Relaxed structures from a DFT study of the etch step (*Si)2(*SiF)SiF + H2O(g) + H2O(g) → (*Si)2(*SiF)Si(OH) + HF(g) + H2O(g) (H2O replacing F, with a second H2O as the proton's relay) on Si(100)-(2×1), with one F on each dimer atom

They can include metastable forms, forms that only their symmetry keeps from distorting, and reference structures, such as a clean host or a free molecule. Many lattices were held, and may come from another functional. Learned potentials proposed many of the starting structures, and made any amorphous part.

A slab (8 F, 20 H, 2 O and 56 Si atoms), relaxed in r2SCAN+rVV10 with the first 32 atoms held:
86
Lattice="10.8715 0 0 0 10.8715 0 0 0 25" pbc="T T F"
H 0.806 0.806 6.004
H 6.24 0.804 6
H 1.912 1.912 6.004
H 7.35 1.914 6
H 3.523 3.523 6.004
H 8.957 3.522 6
H 4.63 4.63 6.004
H 10.068 4.632 6
H 0.804 6.24 6
H 6.241 6.241 6.004
H 1.914 7.35 6
H 7.348 7.348 6.004
H 3.522 8.957 6
H 8.959 8.959 6.004
H 4.632 10.068 6
H 10.066 10.066 6.004
Si 0 0 6.927
Si 5.436 0 6.927
Si 2.718 2.718 6.927
Si 8.154 2.718 6.927
Si 0 5.436 6.927
Si 5.436 5.436 6.927
Si 2.718 8.154 6.927
Si 8.154 8.154 6.927
Si 4.077 1.359 8.286
Si 9.513 1.359 8.286
Si 1.359 4.077 8.286
Si 6.795 4.077 8.286
Si 4.077 6.795 8.286
Si 9.513 6.795 8.286
Si 1.359 9.513 8.286
Si 6.795 9.513 8.286
Si 8.13 0.021 9.642
Si 5.446 2.699 9.643
Si 10.854 2.735 9.643
Si 8.181 5.414 9.638
Si 2.7 5.453 9.643
Si 0.022 8.125 9.638
Si 5.415 8.177 9.641
Si 2.737 10.86 9.643
Si 1.366 1.369 10.94
Si 4.066 4.07 10.94
Si 6.802 6.794 10.914
Si 9.513 9.504 10.914
Si 6.781 1.358 11.065
Si 9.518 4.075 11.069
Si 1.36 6.789 11.069
Si 4.077 9.525 11.066
Si 5.453 5.43 12.234
Si 8.148 8.159 12.245
Si 0.006 10.853 12.233
Si 2.691 2.744 12.296
Si 8.146 2.713 12.442
Si 2.722 8.16 12.444
Si 5.42 0.014 12.478
Si 0.012 5.422 12.471
Si 9.566 1.286 13.671
Si 6.736 4.121 13.723
Si 4.151 6.742 13.675
Si 9.457 6.848 13.7
Si 6.848 9.459 13.726
Si 1.311 9.567 13.724
Si 3.999 1.435 13.757
Si 1.397 4.037 13.811
Si 2.176 0.518 14.943
Si 0.443 2.195 14.944
Si 3.243 4.989 14.94
Si 7.658 5.935 14.9
Si 5.939 7.641 14.91
Si 10.369 8.647 14.9
Si 8.666 10.37 14.908
Si 4.92 3.251 14.951
F 10.629 2.447 16.383
F 5.352 2.856 16.449
F 8.099 5.542 16.411
F 2.969 5.638 16.389
F 5.546 8.013 16.424
F 10.762 8.208 16.412
F 8.296 10.765 16.422
F 2.563 0.107 16.454
O 0.266 5.151 16.66
O 2.351 3.036 16.8
H 10.208 5.006 16.876
H 0.434 6.076 16.88
H 1.707 3.687 17.131
H 2.623 2.499 17.554

A slab (8 F, 20 H, 2 O and 56 Si atoms), relaxed in r2SCAN+rVV10 with the first 32 atoms held:
86
Lattice="10.8715 0 0 0 10.8715 0 0 0 25" pbc="T T F"
H 0.806 0.806 6.004
H 6.24 0.804 6
H 1.912 1.912 6.004
H 7.35 1.914 6
H 3.523 3.523 6.004
H 8.957 3.522 6
H 4.63 4.63 6.004
H 10.068 4.632 6
H 0.804 6.24 6
H 6.241 6.241 6.004
H 1.914 7.35 6
H 7.348 7.348 6.004
H 3.522 8.957 6
H 8.959 8.959 6.004
H 4.632 10.068 6
H 10.066 10.066 6.004
Si 0 0 6.927
Si 5.436 0 6.927
Si 2.718 2.718 6.927
Si 8.154 2.718 6.927
Si 0 5.436 6.927
Si 5.436 5.436 6.927
Si 2.718 8.154 6.927
Si 8.154 8.154 6.927
Si 4.077 1.359 8.286
Si 9.513 1.359 8.286
Si 1.359 4.077 8.286
Si 6.795 4.077 8.286
Si 4.077 6.795 8.286
Si 9.513 6.795 8.286
Si 1.359 9.513 8.286
Si 6.795 9.513 8.286
Si 8.135 0.021 9.645
Si 5.458 2.697 9.641
Si 10.848 2.735 9.642
Si 8.168 5.417 9.636
Si 2.701 5.457 9.644
Si 0.023 8.134 9.644
Si 5.413 8.177 9.644
Si 2.738 10.851 9.636
Si 1.355 1.348 10.922
Si 4.084 4.076 10.928
Si 6.792 6.793 10.925
Si 9.517 9.515 10.933
Si 6.794 1.358 11.073
Si 9.495 4.072 11.058
Si 1.368 6.803 11.072
Si 4.077 9.525 11.068
Si 2.727 2.697 12.232
Si 8.151 8.155 12.249
Si 5.45 5.428 12.26
Si 0.011 10.862 12.274
Si 10.865 5.423 12.425
Si 5.434 0.009 12.474
Si 8.142 2.718 12.474
Si 2.741 8.164 12.465
Si 9.56 1.294 13.733
Si 4.029 1.445 13.741
Si 1.418 4.01 13.657
Si 4.159 6.74 13.71
Si 9.465 6.84 13.693
Si 6.858 9.459 13.731
Si 6.719 4.119 13.761
Si 1.322 9.56 13.754
Si 2.213 0.531 14.926
Si 0.5 2.239 14.88
Si 4.776 3.376 14.884
Si 7.667 5.938 14.909
Si 5.952 7.646 14.921
Si 10.381 8.618 14.924
Si 8.676 10.344 14.934
Si 2.959 5.169 14.99
F 1.833 6.355 15.451
F 0.14 2.726 16.399
F 8.125 5.561 16.416
F 5.558 8.014 16.44
F 10.704 8.169 16.448
F 2.579 0.201 16.461
F 5.033 3.032 16.474
F 8.298 10.727 16.451
O 2.979 4.827 16.776
H 3.528 4.098 17.109
H 2.041 4.982 17.272
H 0.469 6.076 17.328
H 0.146 4.562 17.455
O 0.751 5.254 17.762

A slab (8 F, 20 H, 2 O and 56 Si atoms), relaxed in r2SCAN+rVV10 with the first 32 atoms held:
86
Lattice="10.8715 0 0 0 10.8715 0 0 0 25" pbc="T T F"
H 0.806 0.806 6.004
H 6.24 0.804 6
H 1.912 1.912 6.004
H 7.35 1.914 6
H 3.523 3.523 6.004
H 8.957 3.522 6
H 4.63 4.63 6.004
H 10.068 4.632 6
H 0.804 6.24 6
H 6.241 6.241 6.004
H 1.914 7.35 6
H 7.348 7.348 6.004
H 3.522 8.957 6
H 8.959 8.959 6.004
H 4.632 10.068 6
H 10.066 10.066 6.004
Si 0 0 6.927
Si 5.436 0 6.927
Si 2.718 2.718 6.927
Si 8.154 2.718 6.927
Si 0 5.436 6.927
Si 5.436 5.436 6.927
Si 2.718 8.154 6.927
Si 8.154 8.154 6.927
Si 4.077 1.359 8.286
Si 9.513 1.359 8.286
Si 1.359 4.077 8.286
Si 6.795 4.077 8.286
Si 4.077 6.795 8.286
Si 9.513 6.795 8.286
Si 1.359 9.513 8.286
Si 6.795 9.513 8.286
Si 8.133 0.025 9.64
Si 5.457 2.701 9.644
Si 10.851 2.734 9.638
Si 8.162 5.42 9.64
Si 2.706 5.455 9.645
Si 0.027 8.133 9.643
Si 5.408 8.176 9.641
Si 2.738 10.847 9.638
Si 1.36 1.352 10.92
Si 4.089 4.081 10.939
Si 6.771 6.788 10.931
Si 9.517 9.521 10.92
Si 9.503 4.074 11.05
Si 6.791 1.358 11.071
Si 1.377 6.804 11.071
Si 4.071 9.511 11.072
Si 2.734 2.693 12.234
Si 8.138 8.167 12.221
Si 5.427 5.442 12.297
Si 0.009 10.866 12.264
Si 0.01 5.417 12.417
Si 5.426 0.001 12.462
Si 8.148 2.725 12.456
Si 2.741 8.15 12.49
Si 9.473 6.86 13.641
Si 9.555 1.3 13.717
Si 4.04 1.437 13.739
Si 1.443 4.016 13.663
Si 6.845 9.452 13.715
Si 1.316 9.568 13.747
Si 6.731 4.113 13.753
Si 4.116 6.716 13.795
Si 2.218 0.528 14.925
Si 0.506 2.236 14.854
Si 4.816 3.344 14.897
Si 7.69 5.951 14.857
Si 5.955 7.644 14.933
Si 10.352 8.646 14.893
Si 8.652 10.36 14.91
Si 2.981 5.087 15.098
F 1.633 6.329 15.475
F 0.121 2.752 16.377
F 5.169 2.965 16.447
F 8.269 5.602 16.366
H 0.764 5.872 16.372
F 10.62 8.191 16.423
F 8.278 10.739 16.428
F 2.57 0.184 16.457
F 5.639 8.025 16.464
O 2.93 4.829 16.748
H 9.994 5.618 16.806
H 0.154 4.405 16.916
O 0.052 5.38 17.018
H 3.584 4.212 17.097

A slab (8 F, 20 H, 2 O and 56 Si atoms), relaxed in r2SCAN+rVV10 with the first 32 atoms held:
86
Lattice="10.8715 0 0 0 10.8715 0 0 0 25" pbc="T T F"
H 0.806 0.806 6.004
H 6.24 0.804 6
H 1.912 1.912 6.004
H 7.35 1.914 6
H 3.523 3.523 6.004
H 8.957 3.522 6
H 4.63 4.63 6.004
H 10.068 4.632 6
H 0.804 6.24 6
H 6.241 6.241 6.004
H 1.914 7.35 6
H 7.348 7.348 6.004
H 3.522 8.957 6
H 8.959 8.959 6.004
H 4.632 10.068 6
H 10.066 10.066 6.004
Si 0 0 6.927
Si 5.436 0 6.927
Si 2.718 2.718 6.927
Si 8.154 2.718 6.927
Si 0 5.436 6.927
Si 5.436 5.436 6.927
Si 2.718 8.154 6.927
Si 8.154 8.154 6.927
Si 4.077 1.359 8.286
Si 9.513 1.359 8.286
Si 1.359 4.077 8.286
Si 6.795 4.077 8.286
Si 4.077 6.795 8.286
Si 9.513 6.795 8.286
Si 1.359 9.513 8.286
Si 6.795 9.513 8.286
Si 8.136 0.02 9.641
Si 5.455 2.701 9.641
Si 10.855 2.736 9.639
Si 8.172 5.419 9.639
Si 2.7 5.457 9.646
Si 0.022 8.135 9.645
Si 5.411 8.173 9.64
Si 2.738 10.845 9.639
Si 1.361 1.352 10.921
Si 4.081 4.079 10.934
Si 6.786 6.793 10.924
Si 9.515 9.516 10.931
Si 6.794 1.358 11.063
Si 9.525 4.089 11.057
Si 1.366 6.802 11.074
Si 4.063 9.498 11.071
Si 2.72 2.707 12.243
Si 8.142 8.157 12.241
Si 5.43 5.447 12.269
Si 0.01 10.87 12.263
Si 8.167 2.728 12.433
Si 5.427 10.861 12.441
Si 0.01 5.442 12.459
Si 2.716 8.146 12.495
Si 9.567 1.321 13.708
Si 4.024 1.399 13.71
Si 1.444 4.031 13.706
Si 6.76 4.129 13.707
Si 9.465 6.875 13.703
Si 6.838 9.459 13.709
Si 4.121 6.718 13.77
Si 1.292 9.565 13.759
Si 2.212 0.516 14.928
Si 0.511 2.236 14.889
Si 4.945 3.215 14.876
Si 7.665 5.95 14.886
Si 5.943 7.651 14.926
Si 10.325 8.686 14.937
Si 8.633 10.397 14.896
Si 3.23 4.893 14.975
F 1.268 6.684 15.375
H 0.795 6.236 16.148
F 0.131 2.683 16.41
F 5.292 2.877 16.422
F 8.113 5.565 16.407
F 8.235 10.804 16.4
F 2.597 0.174 16.451
F 5.603 8.028 16.451
F 10.508 8.395 16.508
O 2.916 5.018 16.597
H 0.25 4.575 17.111
O 0.05 5.522 17.126
H 9.959 5.601 17.055
H 3.554 4.587 17.177

A slab (8 F, 20 H, 2 O and 56 Si atoms), relaxed in r2SCAN+rVV10 with the first 32 atoms held:
86
Lattice="10.8715 0 0 0 10.8715 0 0 0 25" pbc="T T F"
H 0.806 0.806 6.004
H 6.24 0.804 6
H 1.912 1.912 6.004
H 7.35 1.914 6
H 3.523 3.523 6.004
H 8.957 3.522 6
H 4.63 4.63 6.004
H 10.068 4.632 6
H 0.804 6.24 6
H 6.241 6.241 6.004
H 1.914 7.35 6
H 7.348 7.348 6.004
H 3.522 8.957 6
H 8.959 8.959 6.004
H 4.632 10.068 6
H 10.066 10.066 6.004
Si 0 0 6.927
Si 5.436 0 6.927
Si 2.718 2.718 6.927
Si 8.154 2.718 6.927
Si 0 5.436 6.927
Si 5.436 5.436 6.927
Si 2.718 8.154 6.927
Si 8.154 8.154 6.927
Si 4.077 1.359 8.286
Si 9.513 1.359 8.286
Si 1.359 4.077 8.286
Si 6.795 4.077 8.286
Si 4.077 6.795 8.286
Si 9.513 6.795 8.286
Si 1.359 9.513 8.286
Si 6.795 9.513 8.286
Si 8.136 0.02 9.641
Si 5.456 2.7 9.641
Si 10.854 2.738 9.64
Si 8.173 5.418 9.64
Si 2.7 5.455 9.644
Si 0.02 8.136 9.645
Si 5.413 8.171 9.64
Si 2.735 10.849 9.64
Si 1.359 1.356 10.925
Si 4.084 4.08 10.933
Si 6.793 6.794 10.926
Si 9.516 9.52 10.933
Si 6.797 1.36 11.064
Si 9.524 4.088 11.06
Si 1.362 6.797 11.07
Si 4.059 9.494 11.064
Si 2.719 2.716 12.246
Si 8.153 8.154 12.246
Si 5.432 5.45 12.267
Si 0.015 10.868 12.267
Si 8.167 2.73 12.442
Si 5.423 10.857 12.43
Si 0.008 5.443 12.466
Si 2.708 8.142 12.486
Si 9.572 1.322 13.714
Si 4.017 1.389 13.699
Si 1.428 4.022 13.723
Si 6.758 4.134 13.712
Si 9.46 6.863 13.723
Si 6.826 9.451 13.7
Si 4.114 6.724 13.766
Si 1.288 9.547 13.763
Si 2.217 0.488 14.924
Si 0.518 2.216 14.917
Si 4.971 3.17 14.886
Si 3.271 4.862 14.924
Si 7.655 5.951 14.914
Si 5.929 7.65 14.928
Si 10.299 8.707 14.925
Si 8.606 10.406 14.886
O 2.372 7.816 15.937
H 1.737 7.18 16.315
F 2.626 0.103 16.436
F 0.167 2.653 16.436
F 5.355 2.778 16.397
F 8.094 5.594 16.432
O 0.307 5.74 16.373
F 5.554 8.057 16.441
F 8.212 10.791 16.396
F 2.958 5.067 16.493
F 10.504 8.402 16.496
H 2.754 8.28 16.692
H 0.567 4.91 16.793
H 10.337 5.974 16.785

A slab (8 F, 20 H, 2 O and 56 Si atoms), relaxed in r2SCAN+rVV10 with the first 32 atoms held:
86
Lattice="10.8715 0 0 0 10.8715 0 0 0 25" pbc="T T F"
H 0.806 0.806 6.004
H 6.24 0.804 6
H 1.912 1.912 6.004
H 7.35 1.914 6
H 3.523 3.523 6.004
H 8.957 3.522 6
H 4.63 4.63 6.004
H 10.068 4.632 6
H 0.804 6.24 6
H 6.241 6.241 6.004
H 1.914 7.35 6
H 7.348 7.348 6.004
H 3.522 8.957 6
H 8.959 8.959 6.004
H 4.632 10.068 6
H 10.066 10.066 6.004
Si 0 0 6.927
Si 5.436 0 6.927
Si 2.718 2.718 6.927
Si 8.154 2.718 6.927
Si 0 5.436 6.927
Si 5.436 5.436 6.927
Si 2.718 8.154 6.927
Si 8.154 8.154 6.927
Si 4.077 1.359 8.286
Si 9.513 1.359 8.286
Si 1.359 4.077 8.286
Si 6.795 4.077 8.286
Si 4.077 6.795 8.286
Si 9.513 6.795 8.286
Si 1.359 9.513 8.286
Si 6.795 9.513 8.286
Si 8.132 0.024 9.642
Si 5.454 2.707 9.643
Si 10.848 2.739 9.642
Si 8.164 5.417 9.643
Si 2.7 5.453 9.643
Si 0.028 8.132 9.638
Si 5.418 8.172 9.643
Si 2.74 10.843 9.638
Si 1.36 1.353 10.913
Si 4.083 4.087 10.94
Si 6.785 6.789 10.94
Si 9.519 9.512 10.914
Si 6.796 1.373 11.066
Si 9.498 4.075 11.066
Si 1.364 6.793 11.069
Si 4.077 9.506 11.07
Si 10.866 0.006 12.243
Si 2.725 2.699 12.235
Si 8.173 8.147 12.236
Si 5.41 5.462 12.295
Si 5.44 0.007 12.443
Si 10.863 5.43 12.443
Si 8.138 2.733 12.48
Si 2.73 8.139 12.472
Si 9.568 1.305 13.726
Si 4.03 1.412 13.724
Si 1.412 4.004 13.672
Si 9.454 6.838 13.725
Si 6.87 9.462 13.674
Si 1.303 9.566 13.696
Si 6.715 4.154 13.757
Si 4.115 6.755 13.811
Si 2.215 0.49 14.898
Si 0.513 2.216 14.908
Si 4.893 3.235 14.944
Si 3.161 4.913 14.944
Si 5.96 7.711 14.937
Si 10.378 8.653 14.898
Si 8.658 10.36 14.91
Si 7.633 5.972 14.951
F 2.611 0.05 16.408
F 0.144 2.61 16.422
F 2.477 5.165 16.383
F 10.822 8.26 16.408
F 5.687 8.358 16.388
F 8.263 10.733 16.423
F 5.281 2.82 16.452
F 8.06 5.581 16.452
O 2.988 7.868 16.642
O 5.068 5.753 16.792
H 2.057 7.728 16.86
H 3.162 8.791 16.865
H 4.428 6.406 17.126
H 5.374 5.243 17.551

A slab (8 F, 20 H, 2 O and 56 Si atoms), relaxed in r2SCAN+rVV10 with the first 32 atoms held:
86
Lattice="10.8715 0 0 0 10.8715 0 0 0 25" pbc="T T F"
H 0.806 0.806 6.004
H 6.24 0.804 6
H 1.912 1.912 6.004
H 7.35 1.914 6
H 3.523 3.523 6.004
H 8.957 3.522 6
H 4.63 4.63 6.004
H 10.068 4.632 6
H 0.804 6.24 6
H 6.241 6.241 6.004
H 1.914 7.35 6
H 7.348 7.348 6.004
H 3.522 8.957 6
H 8.959 8.959 6.004
H 4.632 10.068 6
H 10.066 10.066 6.004
Si 0 0 6.927
Si 5.436 0 6.927
Si 2.718 2.718 6.927
Si 8.154 2.718 6.927
Si 0 5.436 6.927
Si 5.436 5.436 6.927
Si 2.718 8.154 6.927
Si 8.154 8.154 6.927
Si 4.077 1.359 8.286
Si 9.513 1.359 8.286
Si 1.359 4.077 8.286
Si 6.795 4.077 8.286
Si 4.077 6.795 8.286
Si 9.513 6.795 8.286
Si 1.359 9.513 8.286
Si 6.795 9.513 8.286
Si 8.133 0.024 9.642
Si 5.455 2.702 9.642
Si 10.848 2.739 9.642
Si 8.169 5.416 9.642
Si 2.701 5.454 9.642
Si 0.024 8.133 9.64
Si 5.417 8.171 9.642
Si 2.739 10.847 9.64
Si 1.358 1.356 10.919
Si 4.079 4.08 10.935
Si 6.791 6.792 10.934
Si 9.515 9.513 10.919
Si 6.795 1.368 11.069
Si 9.503 4.075 11.069
Si 1.363 6.793 11.068
Si 4.078 9.508 11.068
Si 10.868 0.004 12.248
Si 2.718 2.708 12.243
Si 8.162 8.154 12.242
Si 5.43 5.441 12.275
Si 5.438 0.004 12.449
Si 10.867 5.434 12.448
Si 8.141 2.73 12.477
Si 2.728 8.143 12.467
Si 9.567 1.305 13.726
Si 4.023 1.414 13.718
Si 1.413 4.013 13.698
Si 9.455 6.847 13.716
Si 6.858 9.459 13.699
Si 1.304 9.567 13.708
Si 6.723 4.147 13.759
Si 4.136 6.736 13.765
Si 2.217 0.497 14.91
Si 0.51 2.213 14.914
Si 4.91 3.216 14.95
Si 3.194 4.915 14.936
Si 7.654 5.96 14.949
Si 5.956 7.677 14.937
Si 10.374 8.653 14.908
Si 8.658 10.362 14.914
F 2.604 0.088 16.419
F 0.137 2.606 16.428
F 5.32 2.71 16.422
F 2.604 5.309 16.388
F 8.162 5.55 16.421
F 5.563 8.267 16.389
F 10.784 8.263 16.417
F 8.266 10.737 16.427
O 5.38 5.494 16.771
H 5.934 4.944 17.336
H 4.83 6.044 17.388
H 2.927 6.856 18.068
H 4.008 7.948 18.072
O 3.834 7.038 18.337

A slab (7 F, 17 H, 1 O and 56 Si atoms), relaxed in r2SCAN+rVV10 with the first 32 atoms held:
81
Lattice="10.8715 0 0 0 10.8715 0 0 0 25" pbc="T T F"
H 0.806 0.806 6.004
H 6.24 0.804 6
H 1.912 1.912 6.004
H 7.35 1.914 6
H 3.523 3.523 6.004
H 8.957 3.522 6
H 4.63 4.63 6.004
H 10.068 4.632 6
H 0.804 6.24 6
H 6.241 6.241 6.004
H 1.914 7.35 6
H 7.348 7.348 6.004
H 3.522 8.957 6
H 8.959 8.959 6.004
H 4.632 10.068 6
H 10.066 10.066 6.004
Si 0 0 6.927
Si 5.436 0 6.927
Si 2.718 2.718 6.927
Si 8.154 2.718 6.927
Si 0 5.436 6.927
Si 5.436 5.436 6.927
Si 2.718 8.154 6.927
Si 8.154 8.154 6.927
Si 4.077 1.359 8.286
Si 9.513 1.359 8.286
Si 1.359 4.077 8.286
Si 6.795 4.077 8.286
Si 4.077 6.795 8.286
Si 9.513 6.795 8.286
Si 1.359 9.513 8.286
Si 6.795 9.513 8.286
Si 8.134 0.019 9.642
Si 5.456 2.697 9.641
Si 10.852 2.737 9.642
Si 8.175 5.416 9.641
Si 2.698 5.455 9.641
Si 0.019 8.134 9.642
Si 5.416 8.174 9.642
Si 2.738 10.852 9.641
Si 1.36 1.358 10.929
Si 4.075 4.073 10.926
Si 6.796 6.794 10.926
Si 9.51 9.511 10.929
Si 6.796 1.359 11.067
Si 9.513 4.077 11.068
Si 1.359 6.795 11.067
Si 4.078 9.514 11.067
Si 5.437 5.432 12.246
Si 2.716 2.717 12.256
Si 8.151 8.153 12.258
Si 0 10.87 12.253
Si 5.435 0.003 12.461
Si 8.155 2.717 12.46
Si 0.004 5.434 12.46
Si 2.721 8.153 12.456
Si 9.573 1.304 13.724
Si 4.024 1.421 13.728
Si 1.422 4.023 13.728
Si 6.737 4.132 13.72
Si 4.131 6.729 13.71
Si 9.461 6.851 13.725
Si 6.851 9.462 13.73
Si 1.306 9.569 13.722
Si 2.216 0.505 14.925
Si 0.505 2.217 14.929
Si 4.92 3.243 14.922
Si 7.65 5.94 14.917
Si 5.934 7.644 14.908
Si 10.373 8.658 14.926
Si 8.662 10.37 14.927
Si 3.199 4.952 14.955
F 2.601 0.107 16.432
F 0.108 2.593 16.437
F 5.307 2.867 16.437
F 8.016 5.559 16.433
F 5.518 7.985 16.427
F 10.762 8.274 16.435
F 8.275 10.755 16.437
O 2.684 5.317 16.473
H 3.287 5.737 17.095

A slab (7 F, 17 H, 1 O and 56 Si atoms), relaxed in r2SCAN+rVV10 with the first 32 atoms held:
81
Lattice="10.8715 0 0 0 10.8715 0 0 0 25" pbc="T T F"
H 0.806 0.806 6.004
H 6.24 0.804 6
H 1.912 1.912 6.004
H 7.35 1.914 6
H 3.523 3.523 6.004
H 8.957 3.522 6
H 4.63 4.63 6.004
H 10.068 4.632 6
H 0.804 6.24 6
H 6.241 6.241 6.004
H 1.914 7.35 6
H 7.348 7.348 6.004
H 3.522 8.957 6
H 8.959 8.959 6.004
H 4.632 10.068 6
H 10.066 10.066 6.004
Si 0 0 6.927
Si 5.436 0 6.927
Si 2.718 2.718 6.927
Si 8.154 2.718 6.927
Si 0 5.436 6.927
Si 5.436 5.436 6.927
Si 2.718 8.154 6.927
Si 8.154 8.154 6.927
Si 4.077 1.359 8.286
Si 9.513 1.359 8.286
Si 1.359 4.077 8.286
Si 6.795 4.077 8.286
Si 4.077 6.795 8.286
Si 9.513 6.795 8.286
Si 1.359 9.513 8.286
Si 6.795 9.513 8.286
Si 8.134 0.02 9.642
Si 5.457 2.698 9.641
Si 10.851 2.738 9.642
Si 8.173 5.416 9.641
Si 2.698 5.456 9.641
Si 0.02 8.135 9.642
Si 5.416 8.173 9.642
Si 2.738 10.85 9.642
Si 1.36 1.359 10.927
Si 4.079 4.077 10.925
Si 6.794 6.794 10.929
Si 9.513 9.515 10.93
Si 6.796 1.359 11.068
Si 9.509 4.075 11.067
Si 1.359 6.795 11.067
Si 4.075 9.51 11.069
Si 2.723 2.716 12.247
Si 0.001 0.003 12.258
Si 5.434 5.436 12.255
Si 8.154 8.153 12.252
Si 5.437 -0.001 12.457
Si 8.151 2.718 12.465
Si 10.87 5.434 12.453
Si 2.72 8.149 12.463
Si 9.567 1.305 13.734
Si 4.024 1.417 13.72
Si 1.425 4.025 13.707
Si 6.73 4.131 13.729
Si 4.129 6.729 13.73
Si 9.456 6.848 13.721
Si 6.849 9.453 13.723
Si 1.302 9.565 13.726
Si 2.217 0.503 14.916
Si 0.516 2.223 14.909
Si 4.912 3.233 14.927
Si 7.647 5.938 14.924
Si 5.934 7.649 14.927
Si 10.367 8.653 14.925
Si 8.656 10.364 14.927
Si 3.198 4.952 14.959
F 2.602 0.132 16.431
F 0.184 2.646 16.428
F 5.298 2.833 16.436
F 8.047 5.547 16.429
F 5.556 8.047 16.434
F 10.754 8.26 16.433
F 8.266 10.753 16.435
O 2.817 5.476 16.471
H 2.328 4.9 17.067

A slab (7 F, 17 H, 1 O and 56 Si atoms), relaxed in r2SCAN+rVV10 with the first 32 atoms held:
81
Lattice="10.8715 0 0 0 10.8715 0 0 0 25" pbc="T T F"
H 0.806 0.806 6.004
H 6.24 0.804 6
H 1.912 1.912 6.004
H 7.35 1.914 6
H 3.523 3.523 6.004
H 8.957 3.522 6
H 4.63 4.63 6.004
H 10.068 4.632 6
H 0.804 6.24 6
H 6.241 6.241 6.004
H 1.914 7.35 6
H 7.348 7.348 6.004
H 3.522 8.957 6
H 8.959 8.959 6.004
H 4.632 10.068 6
H 10.066 10.066 6.004
Si 0 0 6.927
Si 5.436 0 6.927
Si 2.718 2.718 6.927
Si 8.154 2.718 6.927
Si 0 5.436 6.927
Si 5.436 5.436 6.927
Si 2.718 8.154 6.927
Si 8.154 8.154 6.927
Si 4.077 1.359 8.286
Si 9.513 1.359 8.286
Si 1.359 4.077 8.286
Si 6.795 4.077 8.286
Si 4.077 6.795 8.286
Si 9.513 6.795 8.286
Si 1.359 9.513 8.286
Si 6.795 9.513 8.286
Si 8.133 0.021 9.641
Si 5.456 2.698 9.642
Si 10.852 2.737 9.641
Si 8.174 5.415 9.642
Si 2.699 5.455 9.641
Si 0.02 8.134 9.641
Si 5.417 8.173 9.641
Si 2.738 10.851 9.642
Si 1.36 1.361 10.927
Si 4.078 4.077 10.928
Si 6.793 6.794 10.928
Si 9.512 9.513 10.925
Si 6.795 1.36 11.068
Si 9.512 4.074 11.068
Si 1.361 6.795 11.066
Si 4.079 9.512 11.068
Si 10.869 0.003 12.25
Si 2.718 2.72 12.254
Si 5.434 5.437 12.256
Si 8.152 8.156 12.25
Si 5.437 0.002 12.461
Si 8.152 2.717 12.463
Si 0.005 5.431 12.454
Si 2.724 8.15 12.457
Si 9.57 1.301 13.727
Si 4.021 1.42 13.725
Si 1.426 4.028 13.727
Si 6.734 4.133 13.726
Si 4.127 6.728 13.73
Si 9.456 6.847 13.711
Si 6.854 9.456 13.727
Si 1.307 9.572 13.712
Si 2.213 0.506 14.921
Si 0.505 2.222 14.921
Si 4.927 3.227 14.933
Si 7.652 5.94 14.922
Si 5.935 7.649 14.922
Si 10.379 8.648 14.909
Si 8.665 10.362 14.931
Si 3.216 4.937 14.978
F 2.595 0.107 16.428
F 0.114 2.615 16.428
F 5.331 2.821 16.431
F 8.058 5.557 16.427
F 5.546 8.039 16.431
F 10.808 8.218 16.402
F 8.281 10.745 16.441
O 2.923 5.229 16.567
H 2.278 5.887 16.843

A slab (7 F, 17 H, 1 O and 56 Si atoms), relaxed in r2SCAN+rVV10 with the first 32 atoms held:
81
Lattice="10.8715 0 0 0 10.8715 0 0 0 25" pbc="T T F"
H 0.806 0.806 6.004
H 6.24 0.804 6
H 1.912 1.912 6.004
H 7.35 1.914 6
H 3.523 3.523 6.004
H 8.957 3.522 6
H 4.63 4.63 6.004
H 10.068 4.632 6
H 0.804 6.24 6
H 6.241 6.241 6.004
H 1.914 7.35 6
H 7.348 7.348 6.004
H 3.522 8.957 6
H 8.959 8.959 6.004
H 4.632 10.068 6
H 10.066 10.066 6.004
Si 0 0 6.927
Si 5.436 0 6.927
Si 2.718 2.718 6.927
Si 8.154 2.718 6.927
Si 0 5.436 6.927
Si 5.436 5.436 6.927
Si 2.718 8.154 6.927
Si 8.154 8.154 6.927
Si 4.077 1.359 8.286
Si 9.513 1.359 8.286
Si 1.359 4.077 8.286
Si 6.795 4.077 8.286
Si 4.077 6.795 8.286
Si 9.513 6.795 8.286
Si 1.359 9.513 8.286
Si 6.795 9.513 8.286
Si 8.134 0.02 9.642
Si 5.455 2.698 9.641
Si 10.851 2.738 9.642
Si 8.174 5.416 9.641
Si 2.698 5.456 9.642
Si 0.02 8.134 9.642
Si 5.416 8.174 9.642
Si 2.738 10.852 9.641
Si 1.36 1.36 10.927
Si 4.076 4.076 10.927
Si 6.794 6.794 10.927
Si 9.512 9.512 10.928
Si 6.795 1.36 11.067
Si 9.511 4.077 11.068
Si 1.359 6.796 11.067
Si 4.075 9.512 11.067
Si 0.001 0 12.253
Si 2.715 2.72 12.254
Si 5.433 5.437 12.252
Si 8.152 8.153 12.253
Si 5.435 0.001 12.457
Si 8.152 2.718 12.46
Si 0.001 5.434 12.458
Si 2.72 8.151 12.46
Si 9.568 1.303 13.724
Si 4.02 1.416 13.722
Si 1.422 4.028 13.725
Si 6.736 4.134 13.723
Si 4.126 6.729 13.725
Si 9.457 6.85 13.723
Si 6.848 9.457 13.723
Si 1.303 9.568 13.724
Si 2.212 0.506 14.92
Si 0.504 2.221 14.918
Si 4.918 3.235 14.914
Si 7.646 5.942 14.921
Si 5.931 7.65 14.919
Si 10.367 8.657 14.925
Si 8.655 10.368 14.924
Si 3.209 4.944 14.963
F 2.601 0.127 16.432
F 0.124 2.606 16.431
F 5.275 2.875 16.445
F 8.027 5.552 16.431
F 5.549 8.033 16.431
F 10.753 8.27 16.434
F 8.265 10.759 16.431
O 2.793 5.38 16.493
H 3.177 4.919 17.246
